Relaxed structures: Zn0.3125Cd0.6875Se/Cd0.375Mg0.625S0.1875Se0.8125 on InP(001)

Each layer is strained to the substrate's lattice, and an alloy is one quasirandom cell.

A superlattice of the two layers (Cd26Mg13S5Se43Zn9), relaxed in r2SCAN:
96
Lattice="8.3226 0 0 0 8.3226 0 0 0 36.3446" pbc="T T T"
Zn 4.191 0.026 0.727
Zn 8.293 0.085 0.701
Zn 8.298 4.08 0.71
Cd 4.18 4.167 0.742
Se 2.076 0.022 2.013
Se 6.246 0.103 2.133
Se 1.957 4.157 2.129
Se 6.355 4.06 2.229
Cd 2.076 2.053 3.685
Zn 6.265 2.056 3.661
Cd 2.049 6.288 3.652
Cd 6.27 6.27 3.696
Se 4.278 2.08 5.134
Se 8.217 2.065 5.161
Se 0.023 6.238 5.317
Se 4.135 6.24 5.261
Cd 0.015 0.045 6.84
Cd 4.134 0.043 6.821
Cd 4.138 4.115 6.831
Cd 0.02 4.097 6.85
Se 6.238 -0.001 8.392
Se 6.236 4.158 8.423
Se 2.07 0.113 8.489
Se 2.083 4.032 8.522
Zn 2.054 2.053 10.003
Cd 6.269 2.063 10.006
Cd 2.055 6.249 9.993
Cd 6.273 6.257 9.999
Se 4.055 1.963 11.431
Se 0.104 2.076 11.532
Se 4.174 6.348 11.567
Se 8.314 6.238 11.663
Cd 4.177 4.11 12.948
Zn 8.316 4.12 12.95
Zn 0.013 0.034 12.954
Zn 4.169 0.038 12.951
Se 2.092 0.008 14.289
Se 6.25 0.127 14.332
Se 6.355 4.037 14.434
Se 1.973 4.156 14.366
Cd 2.071 2.062 15.936
Zn 6.273 2.051 15.892
Cd 2.071 6.266 15.917
Cd 6.256 6.277 15.857
Se 4.287 2.116 17.374
Se 8.214 2.094 17.419
Se 4.177 6.2 17.492
Se 8.311 6.207 17.512
Cd 0.04 0.014 19.039
Cd 4.128 0.035 19.009
Mg 4.192 4.122 18.979
Mg 8.301 4.128 18.978
Se 2.081 4.171 20.445
Se 6.251 4.136 20.499
Se 6.241 0.023 20.583
S 2.088 8.305 20.553
Mg 2.081 6.281 21.932
Cd 2.035 2.055 22.048
Cd 6.246 6.222 22.124
Cd 6.304 2.099 22.188
Se 0.118 6.258 23.581
Se 4.048 6.26 23.576
S 0.051 2.066 23.673
Se 4.126 2.065 23.667
Mg 0.04 4.123 25.003
Mg 0.088 0.04 25.07
Mg 4.133 4.19 25.06
Mg 4.081 8.298 25.129
Se 2.072 4.157 26.549
Se 6.259 4.226 26.468
Se 6.258 8.273 26.487
S 2.071 0.001 26.554
Mg 2.089 2.022 27.96
Cd 6.234 2.092 28.045
Mg 6.241 6.246 28.043
Mg 2.08 6.297 27.963
Se 0.09 2.129 29.539
Se 0.028 6.188 29.476
Se 4.131 6.205 29.504
Se 4.071 2.118 29.566
Cd 0.082 8.297 31.05
Mg 0.04 4.181 31.057
Mg 4.114 4.178 31.081
Cd 4.069 8.306 31.124
Se 6.252 4.158 32.498
Se 6.269 0.012 32.572
Se 2.061 4.235 32.628
S 2.039 8.266 32.68
Cd 1.984 2.044 34.131
Cd 6.276 6.228 34.139
Mg 2.03 6.314 34.148
Cd 6.335 2.104 34.16
Se 4.158 1.988 35.623
Se 4.117 6.363 35.635
S 8.32 2.088 35.76
Se 0.023 6.24 35.77
